Relaxed structures: Pm-3m PbTiO3(100) on P4/nmm SnO(001)

1 cell of PbTiO3(100) on 1 of SnO(001), with [001] along [100]; the film is strained by −3.4% and −3.4% in the plane and +3.1% along its normal. The learned potential PET-MAD placed the film on the substrate, for up to three pairs of terminations. DFT then relaxed up to 6 Å on each side of the interface, with the rest of the substrate held and the rest of the film rigid, and the same atoms of each slab alone.

The interface (25 O, 5 Pb, 10 Sn and 5 Ti atoms), relaxed in r2SCAN+rVV10:
45
Lattice="3.7972 0 0 0 3.7972 0 0 0 56" pbc="T T F"
Sn 3.792 1.901 6.584
O 3.792 0.004 7.746
O 1.893 1.902 7.746
Sn 1.894 0.003 8.898
Sn 0 1.899 11.49
O 0 0 12.641
O 1.899 1.899 12.641
Sn 1.899 0 13.793
Sn 0 1.899 16.26
O 0 0 17.412
O 1.899 1.899 17.412
Sn 1.899 0 18.564
Sn 0 1.899 21.031
O 0 0 22.183
O 1.899 1.899 22.183
Sn 1.899 0 23.334
Sn 3.796 1.901 25.838
O 3.797 0.002 26.987
O 1.898 1.901 26.987
Sn 1.898 0.002 28.132
O 3.797 0.006 31.06
O 1.898 1.904 31.061
Ti 1.902 0.003 31.195
Pb 3.797 1.904 32.979
O 1.899 0.004 33.085
O 0.001 0.005 35.125
O 1.898 1.903 35.125
Ti 1.902 0.003 35.15
O 1.9 0.004 37.133
Pb 0.002 1.903 37.133
O 0.002 0.004 39.158
Ti 1.9 0.004 39.158
O 1.9 1.903 39.158
O 1.9 0.004 41.184
Pb 0.002 1.903 41.184
O 0.002 0.004 43.209
Ti 1.9 0.004 43.209
O 1.9 1.903 43.209
O 1.841 0.005 45.219
Pb 0.141 1.907 45.2
O 3.77 3.796 47.239
Ti 1.979 0.009 47.297
O 1.765 1.902 47.3
O 1.794 0.005 49.218
Pb 0.357 1.908 49.237

The strained slab of Pm-3m PbTiO3(100) alone (15 O, 5 Pb and 5 Ti atoms), relaxed in r2SCAN+rVV10:
25
Lattice="3.7972 0 0 0 3.7972 0 0 0 32" pbc="T T F"
O 3.768 0.048 6.914
O 1.855 1.936 6.922
Ti 1.904 0.014 7.07
Pb 0.023 1.9 8.807
O 1.867 0.039 8.935
Ti 1.904 0.015 11.012
O 3.771 0.044 10.983
O 1.856 1.933 10.983
O 1.884 0.027 12.987
Pb 3.782 1.926 12.987
Ti 1.884 0.027 15.012
O 3.782 0.027 15.012
O 1.884 1.926 15.012
O 1.884 0.027 17.038
Pb 3.782 1.926 17.038
Ti 1.884 0.027 19.063
O 3.782 0.027 19.063
O 1.884 1.926 19.063
O 1.824 0.028 21.073
Pb 0.125 1.93 21.053
O 3.753 0.022 23.093
Ti 1.962 0.032 23.15
O 1.749 1.925 23.153
O 1.777 0.028 25.072
Pb 0.34 1.931 25.09

The interface (25 O, 5 Pb, 10 Sn and 5 Ti atoms), relaxed in r2SCAN+rVV10:
45
Lattice="3.7972 0 0 0 3.7972 0 0 0 57.6" pbc="T T F"
Sn 3.792 1.901 7.187
O 3.792 0.004 8.349
O 1.893 1.902 8.349
Sn 1.894 0.003 9.502
Sn 0 1.899 12.093
O 0 0 13.245
O 1.899 1.899 13.245
Sn 1.899 0 14.396
Sn 0 1.899 16.864
O 0 0 18.015
O 1.899 1.899 18.015
Sn 1.899 0 19.167
Sn 0 1.899 21.634
O 0 0 22.786
O 1.899 1.899 22.786
Sn 1.899 0 23.938
Sn 3.781 1.896 26.473
O 1.882 1.896 27.622
O 3.781 3.794 27.62
Sn 1.877 3.794 28.779
O 1.868 1.877 32.224
Pb 3.322 3.77 32.209
O 1.89 3.775 34.143
Ti 1.694 1.874 34.158
O 3.689 1.879 34.206
O 1.807 1.878 36.233
Pb 3.554 3.767 36.254
Ti 1.76 1.875 38.245
O 3.658 1.875 38.245
O 1.76 3.773 38.245
O 1.76 1.875 40.27
Pb 3.658 3.773 40.27
Ti 1.76 1.875 42.295
O 3.658 1.875 42.295
O 1.76 3.773 42.295
O 1.76 1.875 44.321
Pb 3.658 3.773 44.321
Ti 1.752 1.872 46.286
O 3.663 1.879 46.32
O 1.77 3.775 46.318
O 1.765 1.876 48.359
Pb 3.645 3.77 48.474
Ti 1.751 1.876 50.221
O 3.665 1.873 50.39
O 1.772 3.772 50.392

The strained slab of Pm-3m PbTiO3(100) alone (15 O, 5 Pb and 5 Ti atoms), relaxed in r2SCAN+rVV10:
25
Lattice="3.7972 0 0 0 3.7972 0 0 0 32" pbc="T T F"
O 1.76 1.976 6.925
Pb 3.654 3.422 6.902
Ti 1.756 1.807 8.85
O 3.66 2.007 8.842
O 1.769 0.005 8.898
O 1.771 1.923 10.931
Pb 3.631 3.67 10.951
Ti 1.759 1.878 12.941
O 3.658 1.878 12.941
O 1.759 3.776 12.941
O 1.759 1.878 14.966
Pb 3.658 3.776 14.966
Ti 1.759 1.878 16.991
O 3.658 1.878 16.991
O 1.759 3.776 16.991
O 1.759 1.878 19.017
Pb 3.658 3.776 19.017
Ti 1.751 1.874 20.983
O 3.663 1.882 21.016
O 1.769 3.778 21.014
O 1.764 1.879 23.056
Pb 3.645 3.773 23.171
Ti 1.75 1.879 24.917
O 3.664 1.876 25.086
O 1.771 3.775 25.088
